Relaxed structures from a DFT study of these cases:
- a 2-atom Ti cluster on bare cubic TaN(100), distorted
- a single Ti adatom on bare cubic TaN(100), distorted
- a 3-atom Ti cluster on bare cubic TaN(100), distorted
- a 4-atom Ti cluster on bare cubic TaN(100), distorted
- a 5-atom Ti cluster on bare cubic TaN(100), distorted
- a 6-atom Ti cluster on bare cubic TaN(100), distorted

They can include metastable forms and reference structures, such as a clean host or a free molecule. Learned potentials proposed many of the starting structures, and made any amorphous part.

A slab (N48Ta48Ti4), relaxed in PBEsol with the first 32 atoms held:
100
Lattice="12.4087 0 0 0 12.4087 0 0 0 23.4" pbc="T T F"
N 0 0 2
N 3.102 0 2
N 6.204 0 2
N 9.307 0 2
Ta 1.551 1.551 2
Ta 4.653 1.551 2
Ta 7.755 1.551 2
Ta 10.858 1.551 2
N 0 3.102 2
N 3.102 3.102 2
N 6.204 3.102 2
N 9.307 3.102 2
Ta 1.551 4.653 2
Ta 4.653 4.653 2
Ta 7.755 4.653 2
Ta 10.858 4.653 2
N 0 6.204 2
N 3.102 6.204 2
N 6.204 6.204 2
N 9.307 6.204 2
Ta 1.551 7.755 2
Ta 4.653 7.755 2
Ta 7.755 7.755 2
Ta 10.858 7.755 2
N 0 9.306 2
N 3.102 9.306 2
N 6.204 9.306 2
N 9.307 9.306 2
Ta 1.551 10.858 2
Ta 4.653 10.858 2
Ta 7.755 10.858 2
Ta 10.858 10.858 2
Ta 2.936 0.023 4.116
N 4.652 1.394 4.107
N 10.85 1.378 4.116
N 1.531 1.728 4.109
N 7.75 1.717 4.12
N 1.552 4.48 4.112
N 7.776 4.484 4.122
N 4.636 4.825 4.117
N 10.845 4.827 4.116
N 4.659 7.575 4.116
N 10.871 7.591 4.113
N 1.517 7.918 4.123
N 7.736 7.922 4.11
Ta 12.247 9.326 4.135
N 1.558 10.697 4.061
N 7.746 10.683 4.116
N 4.628 11.015 4.115
N 10.832 11.03 4.127
Ta 0.138 0.002 4.182
Ta 3.229 3.091 4.173
Ta 6.079 3.116 4.191
Ta 9.443 3.097 4.189
Ta 12.274 3.092 4.191
Ta 0.148 6.209 4.166
Ta 2.957 6.213 4.183
Ta 6.342 6.189 4.174
Ta 9.167 6.205 4.168
Ta 3.228 9.293 4.194
Ta 6.048 9.304 4.193
Ta 9.442 9.305 4.187
Ta 6.319 12.398 4.18
Ta 9.162 12.401 4.18
N 3.171 0.035 6.228
Ta 7.74 1.559 6.21
Ta 4.765 1.665 6.244
Ta 10.781 1.671 6.226
Ta 4.668 4.625 6.206
Ta 10.873 4.632 6.204
Ta 1.553 4.665 6.201
Ta 7.741 4.663 6.214
Ta 4.717 7.723 6.211
Ta 7.738 7.766 6.2
Ta 10.712 7.754 6.247
N 12.39 9.247 6.238
Ta 7.748 10.863 6.206
Ta 1.512 1.585 6.336
Ta 1.621 7.629 6.305
Ta 4.753 10.79 6.306
Ta 10.736 10.827 6.321
Ta 1.531 10.878 6.256
N 12.309 0.029 6.385
N 12.384 6.2 6.438
N 3.136 9.268 6.43
N 6.214 0.01 6.488
N 9.289 0.027 6.493
N 3.108 3.111 6.465
N 12.404 3.126 6.525
N 3.151 6.157 6.512
N 6.217 6.189 6.549
N 9.284 6.185 6.526
N 9.228 9.303 6.535
N 6.245 3.14 6.603
N 9.274 3.142 6.556
N 6.23 9.278 6.557
Ti 0.068 9.328 8.166
Ti 3.035 12.385 8.156
Ti 2.634 9.786 8.334
Ti 0.384 12.005 8.305

A slab (N48Ta48Ti4, net moment 4.5 μB), relaxed in PBEsol with the first 32 atoms held:
100
Lattice="12.4087 0 0 0 12.4087 0 0 0 23.4" pbc="T T F"
N 0 0 2
N 3.102 0 2
N 6.204 0 2
N 9.307 0 2
Ta 1.551 1.551 2
Ta 4.653 1.551 2
Ta 7.755 1.551 2
Ta 10.858 1.551 2
N 0 3.102 2
N 3.102 3.102 2
N 6.204 3.102 2
N 9.307 3.102 2
Ta 1.551 4.653 2
Ta 4.653 4.653 2
Ta 7.755 4.653 2
Ta 10.858 4.653 2
N 0 6.204 2
N 3.102 6.204 2
N 6.204 6.204 2
N 9.307 6.204 2
Ta 1.551 7.755 2
Ta 4.653 7.755 2
Ta 7.755 7.755 2
Ta 10.858 7.755 2
N 0 9.306 2
N 3.102 9.306 2
N 6.204 9.306 2
N 9.307 9.306 2
Ta 1.551 10.858 2
Ta 4.653 10.858 2
Ta 7.755 10.858 2
Ta 10.858 10.858 2
Ta 0.154 0.001 4.143
N 4.684 1.36 4.116
N 10.874 1.381 4.128
N 1.544 1.711 4.117
N 7.751 1.721 4.111
N 1.569 4.491 4.052
N 7.757 4.474 4.115
N 4.648 4.818 4.102
N 10.85 4.814 4.123
Ta 0.145 6.199 4.137
N 4.672 7.575 4.114
N 10.856 7.592 4.112
N 1.535 7.92 4.118
N 7.738 7.922 4.115
Ta 12.267 9.297 4.141
N 1.545 10.683 4.119
N 7.736 10.679 4.119
N 4.677 11.024 4.123
N 10.868 11.031 4.124
Ta 6.377 12.399 4.146
Ta 9.182 -0.001 4.181
Ta 3.243 3.087 4.161
Ta 6.058 3.097 4.167
Ta 9.44 3.1 4.213
Ta 12.268 3.117 4.173
Ta 2.956 6.218 4.213
Ta 6.361 6.191 4.155
Ta 9.185 6.196 4.192
Ta 3.212 9.287 4.216
Ta 6.046 9.299 4.16
Ta 9.415 9.314 4.206
Ta 2.988 12.403 4.201
Ta 4.635 1.542 6.199
Ta 7.798 1.568 6.199
Ta 10.753 1.581 6.227
Ta 4.683 4.565 6.235
Ta 7.781 4.638 6.203
N 12.329 6.253 6.239
Ta 4.662 7.846 6.21
Ta 7.798 7.784 6.203
Ta 10.726 7.887 6.248
Ta 4.6 10.85 6.208
Ta 7.817 10.836 6.21
Ta 10.785 10.814 6.207
Ta 1.618 10.908 6.206
Ta 1.659 1.446 6.252
Ta 10.734 4.567 6.319
Ta 1.622 4.679 6.271
Ta 1.631 7.772 6.341
N 0.016 3.056 6.375
N 3.124 3.057 6.418
N 6.23 6.218 6.417
N 0.003 9.339 6.382
N 6.234 12.395 6.428
N 12.397 12.397 6.39
N 6.203 3.071 6.501
N 3.231 6.218 6.464
N 9.294 6.207 6.496
N 6.205 9.339 6.482
N 9.242 3.086 6.634
N 3.09 9.331 6.579
N 3.162 12.394 6.626
N 9.306 12.405 6.56
N 9.258 9.336 6.696
Ti 12.402 6.155 8.196
Ti 0.434 3.586 8.33
Ti 2.607 5.858 8.411
Ti 1.085 5.089 10.474

A slab (N48Ta48Ti4, net moment 4.3 μB), relaxed in PBEsol with the first 32 atoms held:
100
Lattice="12.4087 0 0 0 12.4087 0 0 0 23.4" pbc="T T F"
N 0 0 2
N 3.102 0 2
N 6.204 0 2
N 9.307 0 2
Ta 1.551 1.551 2
Ta 4.653 1.551 2
Ta 7.755 1.551 2
Ta 10.858 1.551 2
N 0 3.102 2
N 3.102 3.102 2
N 6.204 3.102 2
N 9.307 3.102 2
Ta 1.551 4.653 2
Ta 4.653 4.653 2
Ta 7.755 4.653 2
Ta 10.858 4.653 2
N 0 6.204 2
N 3.102 6.204 2
N 6.204 6.204 2
N 9.307 6.204 2
Ta 1.551 7.755 2
Ta 4.653 7.755 2
Ta 7.755 7.755 2
Ta 10.858 7.755 2
N 0 9.306 2
N 3.102 9.306 2
N 6.204 9.306 2
N 9.307 9.306 2
Ta 1.551 10.858 2
Ta 4.653 10.858 2
Ta 7.755 10.858 2
Ta 10.858 10.858 2
Ta 2.951 0.005 4.148
N 4.656 1.375 4.111
N 10.851 1.378 4.129
N 1.574 1.72 4.12
N 7.754 1.728 4.128
Ta 3.281 3.077 4.144
Ta 9.442 3.1 4.132
N 1.584 4.466 4.116
N 4.596 4.816 4.101
N 10.861 4.804 4.107
Ta 9.167 6.209 4.136
N 4.622 7.597 4.102
N 10.869 7.594 4.115
N 1.564 7.943 4.11
N 7.741 7.895 4.082
Ta 3.273 9.329 4.139
N 1.569 10.689 4.114
N 7.767 10.688 4.13
N 4.644 11.042 4.116
N 10.834 11.019 4.136
Ta 9.164 12.407 4.138
Ta 6.324 0.002 4.22
Ta 6.091 3.128 4.194
Ta 12.31 3.087 4.211
N 7.772 4.5 4.153
Ta 0.121 6.206 4.204
Ta 2.934 6.209 4.159
Ta 6.302 6.183 4.199
Ta 6.068 9.308 4.16
Ta 9.438 9.286 4.172
Ta 12.287 9.317 4.202
Ta 0.118 12.404 4.2
Ta 1.483 1.526 6.21
Ta 4.728 1.532 6.2
Ta 7.692 1.488 6.214
Ta 10.94 1.579 6.212
Ta 10.984 4.503 6.238
Ta 1.5 4.652 6.204
Ta 4.713 4.728 6.211
N 9.37 6.15 6.237
Ta 1.522 7.731 6.199
Ta 4.701 7.684 6.214
Ta 10.968 10.828 6.243
Ta 1.495 10.879 6.2
Ta 4.711 10.918 6.201
N 9.303 3.08 6.349
Ta 7.617 7.691 6.299
Ta 10.997 7.846 6.301
N 9.27 9.322 6.34
Ta 7.641 10.977 6.261
N 9.32 0.006 6.397
N 3.135 3.102 6.37
Ta 7.613 4.726 6.372
N 3.139 9.316 6.367
N 6.161 9.337 6.412
N 3.079 0.012 6.451
N 6.211 3.101 6.544
N 3.065 6.188 6.464
N 12.402 6.194 6.521
N 0.103 9.319 6.591
N 12.4 12.404 6.622
N 6.169 0.029 6.701
N 0.071 3.065 6.657
N 6.049 6.165 7.063
Ti 9.496 6.269 8.19
Ti 8.971 8.855 8.308
Ti 7.004 6.69 8.722
Ti 8.817 7.367 10.56

A slab (N48Ta48Ti4, net moment 0.6 μB), relaxed in PBEsol with the first 32 atoms held:
100
Lattice="12.4087 0 0 0 12.4087 0 0 0 23.4" pbc="T T F"
N 0 0 2
N 3.102 0 2
N 6.204 0 2
N 9.307 0 2
Ta 1.551 1.551 2
Ta 4.653 1.551 2
Ta 7.755 1.551 2
Ta 10.858 1.551 2
N 0 3.102 2
N 3.102 3.102 2
N 6.204 3.102 2
N 9.307 3.102 2
Ta 1.551 4.653 2
Ta 4.653 4.653 2
Ta 7.755 4.653 2
Ta 10.858 4.653 2
N 0 6.204 2
N 3.102 6.204 2
N 6.204 6.204 2
N 9.307 6.204 2
Ta 1.551 7.755 2
Ta 4.653 7.755 2
Ta 7.755 7.755 2
Ta 10.858 7.755 2
N 0 9.306 2
N 3.102 9.306 2
N 6.204 9.306 2
N 9.307 9.306 2
Ta 1.551 10.858 2
Ta 4.653 10.858 2
Ta 7.755 10.858 2
Ta 10.858 10.858 2
N 4.552 1.392 4.14
N 10.756 1.384 4.115
N 1.592 1.718 4.113
N 7.84 1.704 4.09
Ta 9.456 3.149 4.13
N 1.479 4.482 4.099
N 7.668 4.459 4.061
N 4.728 4.782 4.075
N 10.979 4.807 4.117
Ta 9.242 6.104 4.125
Ta 2.993 6.194 4.147
Ta 6.325 6.243 4.146
N 4.641 7.6 4.143
N 10.796 7.57 4.115
N 1.617 7.918 4.122
N 7.831 7.866 4.064
Ta 9.428 9.327 4.143
N 1.508 10.69 4.113
N 4.66 11.006 4.083
N 10.861 11.022 4.094
Ta 2.929 12.388 4.117
Ta 9.095 12.353 4.147
Ta 0.107 0.041 4.192
Ta 6.279 0.024 4.217
Ta 6.09 2.999 4.154
Ta 3.236 3.122 4.158
Ta 12.287 3.051 4.199
Ta 0.134 6.233 4.2
Ta 3.269 9.301 4.167
Ta 6.093 9.314 4.226
Ta 12.284 9.279 4.168
N 7.716 10.707 4.179
Ta 7.867 4.709 6.081
Ta 4.508 4.806 6.116
N 3.035 0.136 6.239
Ta 10.899 1.589 6.195
Ta 10.89 4.649 6.203
Ta 1.533 4.702 6.194
Ta 7.85 7.617 6.18
Ta 10.933 7.743 6.193
Ta 10.836 10.867 6.172
Ta 7.817 1.521 6.257
Ta 1.422 1.624 6.28
Ta 1.459 7.639 6.257
N 3.046 9.257 6.285
Ta 1.355 10.936 6.29
Ta 4.516 10.94 6.258
N 9.302 12.387 6.338
Ta 4.699 1.686 6.378
N 9.306 3.104 6.446
N 3.076 3.164 6.406
N 6.222 6.09 6.409
N 9.378 9.285 6.411
N 12.317 0.048 6.536
N 9.415 6.195 6.549
N 3.089 6.325 6.499
Ta 4.958 7.907 6.461
N 12.392 9.309 6.482
Ta 7.521 10.472 6.45
N 12.401 3.156 6.608
N 12.38 6.169 6.63
N 6.344 1.633 7.549
N 6.794 8.644 7.485
Ti 3.087 0.021 8.172
Ti 3.076 9.536 8.176
Ti 5.976 12.285 8.156
N 4.374 11.068 8.549
Ti 5.705 9.627 8.619

A slab (N48Ta48Ti4, net moment 2.1 μB), relaxed in r2SCAN+rVV10 with the first 32 atoms held:
100
Lattice="12.4087 0 0 0 12.4087 0 0 0 23.4" pbc="T T F"
N 0 0 2
N 3.102 0 2
N 6.204 0 2
N 9.307 0 2
Ta 1.551 1.551 2
Ta 4.653 1.551 2
Ta 7.755 1.551 2
Ta 10.858 1.551 2
N 0 3.102 2
N 3.102 3.102 2
N 6.204 3.102 2
N 9.307 3.102 2
Ta 1.551 4.653 2
Ta 4.653 4.653 2
Ta 7.755 4.653 2
Ta 10.858 4.653 2
N 0 6.204 2
N 3.102 6.204 2
N 6.204 6.204 2
N 9.307 6.204 2
Ta 1.551 7.755 2
Ta 4.653 7.755 2
Ta 7.755 7.755 2
Ta 10.858 7.755 2
N 0 9.306 2
N 3.102 9.306 2
N 6.204 9.306 2
N 9.307 9.306 2
Ta 1.551 10.858 2
Ta 4.653 10.858 2
Ta 7.755 10.858 2
Ta 10.858 10.858 2
Ta 2.908 0.017 4.127
N 4.641 1.378 4.118
N 10.83 1.375 4.14
N 7.781 1.743 4.109
N 1.589 1.756 4.105
Ta 3.293 3.106 4.143
Ta 9.488 3.102 4.127
N 1.593 4.453 4.137
N 10.835 4.843 4.133
N 4.624 4.859 4.109
Ta 9.155 6.23 4.148
N 4.633 7.581 4.129
N 10.897 7.577 4.117
N 1.51 7.934 4.1
N 7.724 7.945 4.106
Ta 12.226 9.327 4.136
N 1.535 10.702 4.089
N 7.739 10.675 4.146
N 4.636 11.043 4.102
N 10.845 11.046 4.118
Ta 0.156 0.041 4.187
Ta 6.081 3.127 4.205
N 7.798 4.491 4.152
Ta 0.17 6.19 4.196
Ta 2.922 6.217 4.18
Ta 6.326 6.207 4.232
Ta 3.251 9.311 4.181
Ta 6.031 9.309 4.218
Ta 9.446 9.301 4.222
Ta 6.322 12.406 4.217
Ta 9.148 12.398 4.178
Ta 12.301 3.086 4.259
N 3.168 0.053 6.247
Ta 7.711 1.492 6.198
Ta 1.529 4.641 6.216
Ta 4.742 4.635 6.205
Ta 10.981 4.607 6.218
Ta 7.697 4.699 6.237
Ta 4.762 7.681 6.25
Ta 7.695 7.731 6.211
Ta 7.711 10.858 6.227
Ta 4.802 1.652 6.257
Ta 10.916 1.699 6.282
Ta 1.597 7.618 6.305
Ta 10.691 7.805 6.262
N 12.389 9.251 6.251
Ta 4.763 10.805 6.31
Ta 10.679 10.786 6.322
Ta 1.532 10.859 6.346
N 12.284 12.377 6.345
Ta 1.46 1.588 6.358
N 3.134 3.107 6.392
N 9.31 3.136 6.419
N 3.147 9.245 6.371
N 9.288 0.018 6.465
N 3.142 6.138 6.473
N 9.298 6.173 6.475
N 12.381 6.219 6.49
N 6.292 3.127 6.642
N 6.22 9.278 6.616
N 9.162 9.288 6.56
N 6.194 12.401 6.582
N 0.061 3.151 6.683
N 6.213 6.186 6.721
Ti 0.108 9.306 8.197
Ti 3.008 12.336 8.194
Ti 2.746 9.615 8.3
Ti 0.262 12.107 8.288

A slab (N48Ta48Ti4), relaxed in RPBE with the first 32 atoms held:
100
Lattice="12.4087 0 0 0 12.4087 0 0 0 23.4" pbc="T T F"
N 0 0 2
N 3.102 0 2
N 6.204 0 2
N 9.307 0 2
Ta 1.551 1.551 2
Ta 4.653 1.551 2
Ta 7.755 1.551 2
Ta 10.858 1.551 2
N 0 3.102 2
N 3.102 3.102 2
N 6.204 3.102 2
N 9.307 3.102 2
Ta 1.551 4.653 2
Ta 4.653 4.653 2
Ta 7.755 4.653 2
Ta 10.858 4.653 2
N 0 6.204 2
N 3.102 6.204 2
N 6.204 6.204 2
N 9.307 6.204 2
Ta 1.551 7.755 2
Ta 4.653 7.755 2
Ta 7.755 7.755 2
Ta 10.858 7.755 2
N 0 9.306 2
N 3.102 9.306 2
N 6.204 9.306 2
N 9.307 9.306 2
Ta 1.551 10.858 2
Ta 4.653 10.858 2
Ta 7.755 10.858 2
Ta 10.858 10.858 2
N 1.539 1.724 4.138
N 1.548 4.484 4.148
N 1.554 10.703 4.111
Ta 0.136 0.01 4.244
Ta 2.945 0.021 4.156
N 4.652 1.4 4.154
N 10.846 1.382 4.165
N 7.75 1.707 4.162
Ta 3.228 3.095 4.216
N 7.776 4.49 4.179
N 4.635 4.822 4.175
N 10.849 4.816 4.171
Ta 0.138 6.209 4.227
Ta 2.961 6.218 4.239
Ta 6.337 6.187 4.224
Ta 9.163 6.2 4.214
N 4.654 7.581 4.165
N 10.866 7.591 4.154
N 1.514 7.916 4.158
N 7.747 7.916 4.157
Ta 12.243 9.325 4.175
N 7.749 10.687 4.163
N 4.627 11.003 4.159
N 10.835 11.03 4.174
Ta 6.314 12.397 4.236
Ta 9.161 12.402 4.227
Ta 6.096 3.118 4.261
Ta 9.432 3.096 4.255
Ta 12.281 3.083 4.278
Ta 3.222 9.29 4.26
Ta 6.064 9.304 4.27
Ta 9.441 9.303 4.266
N 3.176 0.041 6.306
Ta 7.739 1.598 6.312
Ta 10.778 1.677 6.332
Ta 4.71 4.622 6.311
Ta 7.724 4.632 6.332
Ta 10.873 4.625 6.31
Ta 1.544 4.657 6.285
Ta 4.749 7.733 6.307
Ta 7.717 7.779 6.306
N 12.398 9.248 6.317
Ta 7.735 10.837 6.304
Ta 1.494 1.584 6.447
Ta 4.788 1.682 6.354
Ta 1.621 7.632 6.405
Ta 10.706 7.765 6.354
Ta 4.754 10.778 6.425
Ta 10.737 10.826 6.429
Ta 1.537 10.874 6.37
N 12.297 0.025 6.5
N 3.114 3.115 6.55
N 12.377 6.202 6.544
N 6.219 0.013 6.593
N 9.28 0.023 6.592
N 3.156 6.158 6.619
N 9.28 6.187 6.63
N 3.151 9.248 6.58
N 12.402 3.126 6.697
N 6.222 6.187 6.726
N 9.225 9.299 6.698
N 9.283 3.146 6.75
N 6.225 9.285 6.799
N 6.242 3.134 6.878
Ti 3.054 0.013 8.284
Ti 0.032 9.279 8.297
Ti 2.609 9.805 8.521
Ti 0.384 11.993 8.473

A slab (N48Ta48Ti4, net moment 7.4 μB), relaxed in r2SCAN+rVV10 with the first 32 atoms held:
100
Lattice="12.4087 0 0 0 12.4087 0 0 0 23.4" pbc="T T F"
N 0 0 2
N 3.102 0 2
N 6.204 0 2
N 9.307 0 2
Ta 1.551 1.551 2
Ta 4.653 1.551 2
Ta 7.755 1.551 2
Ta 10.858 1.551 2
N 0 3.102 2
N 3.102 3.102 2
N 6.204 3.102 2
N 9.307 3.102 2
Ta 1.551 4.653 2
Ta 4.653 4.653 2
Ta 7.755 4.653 2
Ta 10.858 4.653 2
N 0 6.204 2
N 3.102 6.204 2
N 6.204 6.204 2
N 9.307 6.204 2
Ta 1.551 7.755 2
Ta 4.653 7.755 2
Ta 7.755 7.755 2
Ta 10.858 7.755 2
N 0 9.306 2
N 3.102 9.306 2
N 6.204 9.306 2
N 9.307 9.306 2
Ta 1.551 10.858 2
Ta 4.653 10.858 2
Ta 7.755 10.858 2
Ta 10.858 10.858 2
Ta 0.172 0.006 4.117
Ta 6.421 0 4.142
N 4.712 1.354 4.146
N 1.547 1.724 4.136
N 7.74 1.75 4.105
Ta 12.264 3.121 4.143
N 1.579 4.489 4.053
N 7.74 4.471 4.146
N 4.648 4.847 4.087
N 10.844 4.824 4.127
Ta 0.146 6.202 4.143
Ta 6.385 6.205 4.144
N 4.651 7.558 4.108
N 10.853 7.593 4.13
N 1.537 7.93 4.112
N 7.739 7.945 4.108
Ta 12.252 9.3 4.12
N 7.718 10.667 4.141
N 4.715 11.038 4.117
N 10.882 11.049 4.141
Ta 9.183 0.006 4.199
N 10.885 1.387 4.162
Ta 3.264 3.089 4.188
Ta 6.017 3.114 4.158
Ta 9.173 6.202 4.221
Ta 3.22 9.292 4.237
Ta 6.021 9.289 4.158
Ta 9.415 9.323 4.244
N 1.542 10.682 4.161
Ta 3.007 12.402 4.241
Ta 9.436 3.105 4.267
Ta 2.938 6.222 4.268
Ta 4.581 1.471 6.223
Ta 7.816 1.557 6.202
Ta 7.814 4.646 6.228
Ta 7.834 7.786 6.21
Ta 4.684 7.87 6.206
Ta 7.84 10.807 6.234
Ta 10.758 10.781 6.229
Ta 1.648 10.921 6.242
Ta 4.565 10.884 6.218
Ta 1.693 1.397 6.288
Ta 10.726 1.618 6.276
N 0.03 3.054 6.322
Ta 10.717 4.541 6.343
Ta 4.633 4.551 6.26
Ta 1.626 4.7 6.301
N 12.305 6.243 6.255
Ta 10.719 7.902 6.289
N 3.097 3.034 6.448
N 6.182 3.063 6.445
N 6.248 6.217 6.393
Ta 1.635 7.71 6.377
N 0.006 9.338 6.355
N 0 12.387 6.353
N 6.243 12.393 6.409
N 3.288 6.244 6.509
N 9.314 6.208 6.545
N 6.206 9.356 6.473
N 3.077 9.311 6.601
N 9.326 12.404 6.589
N 9.201 3.085 6.712
N 9.256 9.327 6.825
N 3.159 12.373 6.823
Ti 12.371 6.153 8.219
Ti 0.393 3.517 8.313
Ti 2.655 5.827 8.442
Ti 1.162 4.895 10.51

A slab (N48Ta48Ti4, net moment 4.6 μB), relaxed in RPBE with the first 32 atoms held:
100
Lattice="12.4087 0 0 0 12.4087 0 0 0 23.4" pbc="T T F"
N 0 0 2
N 3.102 0 2
N 6.204 0 2
N 9.307 0 2
Ta 1.551 1.551 2
Ta 4.653 1.551 2
Ta 7.755 1.551 2
Ta 10.858 1.551 2
N 0 3.102 2
N 3.102 3.102 2
N 6.204 3.102 2
N 9.307 3.102 2
Ta 1.551 4.653 2
Ta 4.653 4.653 2
Ta 7.755 4.653 2
Ta 10.858 4.653 2
N 0 6.204 2
N 3.102 6.204 2
N 6.204 6.204 2
N 9.307 6.204 2
Ta 1.551 7.755 2
Ta 4.653 7.755 2
Ta 7.755 7.755 2
Ta 10.858 7.755 2
N 0 9.306 2
N 3.102 9.306 2
N 6.204 9.306 2
N 9.307 9.306 2
Ta 1.551 10.858 2
Ta 4.653 10.858 2
Ta 7.755 10.858 2
Ta 10.858 10.858 2
N 1.588 4.504 4.088
N 4.631 4.816 4.145
Ta 0.147 0.007 4.182
N 4.695 1.365 4.166
N 10.874 1.395 4.191
N 1.549 1.704 4.177
N 7.757 1.721 4.159
Ta 3.245 3.082 4.218
Ta 6.061 3.102 4.219
Ta 12.287 3.123 4.218
N 7.765 4.477 4.158
N 10.841 4.802 4.163
Ta 0.125 6.195 4.177
Ta 6.344 6.182 4.202
N 4.654 7.567 4.167
N 10.856 7.605 4.163
N 1.542 7.906 4.153
N 7.727 7.909 4.162
Ta 6.039 9.288 4.211
Ta 12.278 9.299 4.176
N 1.549 10.693 4.177
N 7.72 10.681 4.174
N 4.686 11.015 4.182
N 10.873 11.022 4.188
Ta 6.383 12.4 4.196
Ta 9.189 12.403 4.24
Ta 9.433 3.1 4.311
Ta 2.958 6.219 4.344
Ta 9.187 6.2 4.258
Ta 3.207 9.282 4.29
Ta 9.389 9.315 4.272
Ta 3.01 12.402 4.275
Ta 4.615 1.501 6.3
Ta 7.8 1.576 6.302
Ta 10.751 1.587 6.343
Ta 4.691 4.579 6.341
Ta 7.787 4.623 6.299
N 12.308 6.255 6.325
Ta 4.668 7.844 6.309
Ta 7.813 7.809 6.308
Ta 7.837 10.806 6.326
Ta 10.758 10.799 6.317
Ta 1.637 10.914 6.313
Ta 4.58 10.882 6.322
Ta 1.68 1.423 6.375
Ta 10.745 4.563 6.433
Ta 1.597 4.688 6.384
Ta 10.711 7.905 6.365
N 0.028 3.043 6.465
N 3.126 3.06 6.526
N 6.237 6.22 6.526
Ta 1.623 7.732 6.468
N 0.001 9.337 6.457
N 6.242 12.387 6.523
N 12.397 12.394 6.471
N 6.192 3.061 6.62
N 9.291 6.207 6.616
N 6.195 9.347 6.595
N 3.25 6.22 6.683
N 3.089 9.312 6.735
N 9.308 12.407 6.705
N 9.242 3.086 6.827
N 3.155 12.39 6.902
N 9.264 9.329 6.975
Ti 12.358 6.184 8.353
Ti 0.435 3.569 8.508
Ti 2.558 5.763 8.629
Ti 0.921 5.131 10.732

A slab (N48Ta48Ti5, net moment 0.9 μB), relaxed in PBEsol with the first 32 atoms held:
101
Lattice="12.4087 0 0 0 12.4087 0 0 0 23.4" pbc="T T F"
N 0 0 2
N 3.102 0 2
N 6.204 0 2
N 9.307 0 2
Ta 1.551 1.551 2
Ta 4.653 1.551 2
Ta 7.755 1.551 2
Ta 10.858 1.551 2
N 0 3.102 2
N 3.102 3.102 2
N 6.204 3.102 2
N 9.307 3.102 2
Ta 1.551 4.653 2
Ta 4.653 4.653 2
Ta 7.755 4.653 2
Ta 10.858 4.653 2
N 0 6.204 2
N 3.102 6.204 2
N 6.204 6.204 2
N 9.307 6.204 2
Ta 1.551 7.755 2
Ta 4.653 7.755 2
Ta 7.755 7.755 2
Ta 10.858 7.755 2
N 0 9.306 2
N 3.102 9.306 2
N 6.204 9.306 2
N 9.307 9.306 2
Ta 1.551 10.858 2
Ta 4.653 10.858 2
Ta 7.755 10.858 2
Ta 10.858 10.858 2
Ta 2.954 0.005 4.135
N 4.657 1.396 4.13
N 10.866 1.39 4.105
N 1.548 1.715 4.125
N 7.764 1.729 4.104
N 1.571 4.495 4.125
N 7.772 4.489 4.112
N 4.637 4.819 4.118
N 10.853 4.829 4.123
N 4.656 7.586 4.116
N 10.862 7.594 4.118
N 1.539 7.928 4.129
N 7.744 7.913 4.106
Ta 6.046 9.296 4.125
N 1.551 10.688 4.13
N 7.752 10.697 4.121
N 4.662 11.02 4.061
N 10.842 11.024 4.115
Ta 6.34 0.007 4.187
Ta 9.16 0 4.198
Ta 3.261 3.092 4.166
Ta 6.06 3.108 4.156
Ta 9.462 3.114 4.154
Ta 12.282 3.119 4.16
Ta 0.129 6.206 4.203
Ta 2.975 6.219 4.185
Ta 6.321 6.205 4.187
Ta 9.178 6.207 4.192
Ta 3.246 9.302 4.18
Ta 9.434 9.303 4.169
Ta 12.277 9.319 4.178
Ta 0.143 12.396 4.188
N 3.095 0.04 6.224
Ta 10.835 1.518 6.194
Ta 7.844 1.565 6.197
Ta 7.77 4.694 6.2
Ta 10.866 4.682 6.215
Ta 7.843 7.65 6.24
Ta 1.455 7.655 6.238
Ta 10.872 7.727 6.213
N 6.276 9.275 6.243
Ta 10.852 10.873 6.203
Ta 1.378 1.502 6.299
N 3.031 3.102 6.28
Ta 4.745 4.619 6.28
Ta 1.447 4.753 6.256
Ta 4.616 7.714 6.345
Ta 4.64 10.834 6.265
Ta 1.425 10.885 6.321
Ta 7.855 10.915 6.31
N 6.27 0.03 6.443
Ta 4.777 1.645 6.383
N 6.343 3.122 6.43
N 3.006 9.28 6.387
N 9.341 3.129 6.499
N 12.36 3.109 6.465
N 3.093 6.178 6.462
N 6.215 6.193 6.514
N 9.33 9.288 6.458
N 12.384 9.294 6.51
N 9.332 0.009 6.587
N 9.334 6.185 6.606
N 12.317 12.396 6.567
N 12.351 6.202 6.678
Ti 3.172 0.076 8.161
Ti 3.166 2.89 8.171
Ti 6.136 9.319 8.17
Ti 3.503 9.711 8.309
Ti 5.756 11.948 8.353
